Relaxed crystal structures

La2Ag2Sn3 (Cmcm), relaxed in r2SCAN:
{"group": "Cmcm", "cell": {"a": 4.799, "b": 20.461, "c": 7.526}, "sites": [["La", "4c", 0, 0.0496, 0.25], ["La", "4c", 0, 0.8415, 0.25], ["Ag", "8f", 0, 0.3056, 0.5573], ["Sn", "4c", 0, 0.2201, 0.25], ["Sn", "8f", 0, 0.4344, 0.0594]]}

Pt5AgSn2 (P4/mmm), relaxed in r2SCAN:
{"group": "P4/mmm", "cell": {"a": 4.082, "c": 7.956}, "sites": [["Sn", "1a", 0, 0, 0], ["Sn", "1b", 0, 0, 0.5], ["Pt", "1c", 0.5, 0.5, 0], ["Ag", "1d", 0.5, 0.5, 0.5], ["Pt", "4i", 0, 0.5, 0.2503]]}

Ag5AlSn2 (Pmm2), relaxed in r2SCAN:
{"group": "Pmm2", "cell": {"a": 5.972, "b": 4.941, "c": 5.123}, "sites": [["Sn", "1a", 0, 0, 0], ["Al", "1c", 0.5, 0, -0.0161], ["Ag", "2e", 0.2554, 0, 0.5054], ["Ag", "1b", 0, 0.5, 0.3339], ["Sn", "1d", 0.5, 0.5, 0.319], ["Ag", "2f", 0.25, 0.5, 0.8205]]}

Hf5AgSn3 (P63/mcm), relaxed in r2SCAN:
{"group": "P6_3/mcm", "cell": {"a": 8.632, "c": 5.859}, "sites": [["Hf", "4d", "1/3", "2/3", 0], ["Hf", "6g", 0.2846, 0, 0.25], ["Sn", "6g", 0.6225, 0, 0.25], ["Ag", "2b", 0, 0, 0]]}

Rh3AgSn2 (P-3m1), relaxed in r2SCAN:
{"group": "P-3m1", "cell": {"a": 4.479, "c": 5.621}, "sites": [["Ag", "1a", 0, 0, 0], ["Sn", "2d", "1/3", "2/3", 0.3022], ["Rh", "1b", 0, 0, 0.5], ["Rh", "2d", "1/3", "2/3", 0.7899]]}

Rh2AgSn (Fm-3m), relaxed in r2SCAN:
{"group": "Fm-3m", "cell": {"a": 6.332}, "sites": [["Rh", "8c", 0.25, 0.25, 0.25], ["Ag", "4a", 0, 0, 0], ["Sn", "4b", 0.5, 0.5, 0.5]]}

Rh5AgSn2 (P4/mmm), relaxed in r2SCAN:
{"group": "P4/mmm", "cell": {"a": 4.573, "c": 5.973}, "sites": [["Ag", "1a", 0, 0, 0], ["Rh", "1d", 0.5, 0.5, 0.5], ["Sn", "1b", 0, 0, 0.5], ["Sn", "1c", 0.5, 0.5, 0], ["Rh", "4i", 0, 0.5, 0.2624]]}

Rh5AgSn2 (Cmmm), relaxed in r2SCAN:
{"group": "Cmmm", "cell": {"a": 7.228, "b": 5.892, "c": 5.839}, "sites": [["Ag", "2a", 0, 0, 0], ["Rh", "2c", 0.5, 0, 0.5], ["Sn", "2d", 0, 0, 0.5], ["Sn", "2b", 0.5, 0, 0], ["Rh", "8m", 0.25, 0.25, 0.2617]]}

Rh3AgSn2 (C2/m), relaxed in r2SCAN:
{"group": "C2/m", "cell": {"a": 8.012, "b": 4.357, "c": 5.591, "beta": 94.56}, "sites": [["Ag", "2a", 0, 0, 0], ["Rh", "2c", 0, 0, 0.5], ["Sn", "4i", 0.6627, 0, 0.3047], ["Rh", "4i", 0.6691, 0, 0.7994]]}

Rh5AgSn2 (P4/mmm), relaxed in r2SCAN:
{"group": "P4/mmm", "cell": {"a": 4.135, "c": 7.276}, "sites": [["Ag", "1a", 0, 0, 0], ["Rh", "1d", 0.5, 0.5, 0.5], ["Sn", "1b", 0, 0, 0.5], ["Sn", "1c", 0.5, 0.5, 0], ["Rh", "4i", 0, 0.5, 0.2593]]}

Rh5AgSn2 (I41/amd), relaxed in r2SCAN:
{"group": "I4_1/amd", "origin": 1, "cell": {"a": 5.877, "c": 14.398}, "sites": [["Ag", "4a", 0, 0, 0], ["Rh", "4b", 0, 0, 0.5], ["Sn", "8e", 0, 0, 0.2479], ["Rh", "16f", 0.2628, 0.25, 0.125]]}

Rh5AgSn2 (I41/amd), relaxed in PBEsol:
{"group": "I4_1/amd", "origin": 1, "cell": {"a": 5.817, "c": 14.443}, "sites": [["Ag", "4a", 0, 0, 0], ["Rh", "4b", 0, 0, 0.5], ["Sn", "8e", 0, 0, 0.2482], ["Rh", "16f", 0.2618, 0.25, 0.125]]}

Ir2AgSn (Fm-3m), relaxed in r2SCAN:
{"group": "Fm-3m", "cell": {"a": 6.367}, "sites": [["Ir", "8c", 0.25, 0.25, 0.25], ["Ag", "4a", 0, 0, 0], ["Sn", "4b", 0.5, 0.5, 0.5]]}

Rh5AgSn2 (Pbam), relaxed in r2SCAN:
{"group": "Pbam", "cell": {"a": 5.528, "b": 11.006, "c": 4.089}, "sites": [["Ag", "2a", 0, 0, 0], ["Rh", "2c", 0, 0.5, 0], ["Rh", "4g", 0.0347, 0.255, 0], ["Rh", "4h", 0.2766, 0.3783, 0.5], ["Sn", "4h", 0.2809, 0.1319, 0.5]]}

Rh5AgSn2 (C2/m), relaxed in r2SCAN:
{"group": "C2/m", "cell": {"a": 8.328, "b": 4.141, "c": 8.289, "beta": 119.47}, "sites": [["Ag", "2a", 0, 0, 0], ["Rh", "2c", 0, 0, 0.5], ["Sn", "4i", 0.4935, 0, 0.2517], ["Rh", "4i", 0.2527, 0, 0.3868], ["Rh", "4i", 0.7508, 0, 0.1337]]}
